Relaxed structures: LaInO3/Ba0.5Sr0.5TiO3 on NdScO3(001)

Each layer is strained to the substrate's lattice, and an alloy is one ordered cell. In a superlattice, the layers' middles were held while the interfaces relaxed.

A superlattice of the two layers (Ba5In13La13O72Sr6Ti11), relaxed in r2SCAN:
120
Lattice="5.683 0 0 0 5.683 0 0 0 49.1524" pbc="T T T"
O 4.167 1.166 0
O 4.645 4.075 0.136
O 0.144 0.075 1.895
Ba 2.87 5.657 1.939
Sr 0.051 2.797 2.04
O 2.613 2.833 2.011
O 4.235 1.463 3.848
O 4.23 4.222 3.832
Ti 2.955 2.832 3.89
Ti 0.127 5.679 3.897
O 1.348 1.405 3.984
O 1.323 4.262 3.954
Sr 0.041 2.838 5.896
O 2.84 2.848 5.861
Ba 2.867 5.679 5.867
O 5.633 5.68 5.865
Ti 0 0 7.811
O 1.398 1.443 7.81
O 4.285 1.444 7.813
Ti 2.841 2.841 7.811
O 1.398 4.239 7.809
O 4.285 4.24 7.812
O 0.002 0 9.764
Ba 2.842 0 9.764
Sr 0.001 2.842 9.764
O 2.839 2.842 9.764
Ti 0 0 11.716
O 1.398 1.443 11.718
O 4.285 1.444 11.715
Ti 2.841 2.841 11.716
O 1.398 4.239 11.718
O 4.285 4.24 11.715
Ba 2.841 0 13.669
O 5.681 0 13.669
O 2.844 2.841 13.669
Sr 5.682 2.841 13.669
Ti 0.114 0.012 15.634
O 1.342 1.419 15.597
Ti 2.944 2.855 15.642
O 1.335 4.252 15.59
O 4.236 1.473 15.672
O 4.22 4.223 15.672
Sr 0.061 2.895 17.535
Ba 2.849 0.037 17.574
O 2.674 2.836 17.588
O 0.086 5.654 17.595
O 4.27 1.374 19.396
O 4.343 4.167 19.376
Ti 5.642 0.152 19.569
Ti 2.93 3.006 19.57
O 1.366 1.409 19.748
O 1.568 4.312 19.772
O 3.215 2.71 21.424
O 5.262 5.588 21.432
La 2.806 0.234 21.528
Sr 0.059 3.022 21.468
O 1.174 1.669 23.131
O 1.818 4.605 23.161
In 2.829 2.829 23.618
In 0.055 5.654 23.611
O 3.978 1.094 24.004
O 4.584 3.947 24.068
O 0.616 0.191 25.742
La 5.621 2.575 25.701
O 2.251 3.041 25.738
La 2.939 5.423 25.688
O 3.987 1.138 27.297
O 4.563 3.973 27.309
In 2.858 2.839 27.859
In 0.005 5.679 27.857
O 1.147 1.696 28.39
O 1.712 4.536 28.395
La 2.759 0.255 29.99
O 3.461 2.632 29.99
La 0.093 3.097 29.985
O 5.073 5.476 29.987
O 1.13 1.707 31.601
O 1.711 4.549 31.601
In 0 0 32.123
In 2.841 2.841 32.123
O 3.972 1.134 32.646
O 4.553 3.976 32.646
O 0.609 0.204 34.252
La 5.601 2.583 34.252
O 2.232 3.046 34.252
La 2.923 5.425 34.252
O 3.972 1.134 35.858
O 4.553 3.976 35.858
In 0 0 36.381
In 2.841 2.841 36.381
O 1.13 1.707 36.903
O 1.711 4.549 36.903
La 2.76 0.258 38.509
O 3.451 2.637 38.509
La 0.082 3.1 38.509
O 5.074 5.479 38.509
O 1.134 1.707 40.112
O 1.71 4.55 40.116
In 0.002 0.003 40.641
In 2.842 2.844 40.636
O 3.979 1.144 41.174
O 4.549 3.983 41.169
O 0.613 0.213 42.77
La 5.594 2.586 42.777
O 2.226 3.046 42.761
La 2.929 5.428 42.775
O 3.964 1.12 44.407
O 4.549 3.981 44.378
In 2.819 2.843 44.873
In 0.016 5.678 44.899
O 1.123 1.709 45.439
O 1.718 4.557 45.418
La 2.791 0.243 47.025
O 3.395 2.705 46.96
La 0.062 3.062 47.089
O 5.186 5.515 47.062
O 1.208 1.539 48.701
O 1.585 4.542 48.671
Ti 5.622 0.024 49.066
In 2.888 2.894 49.052
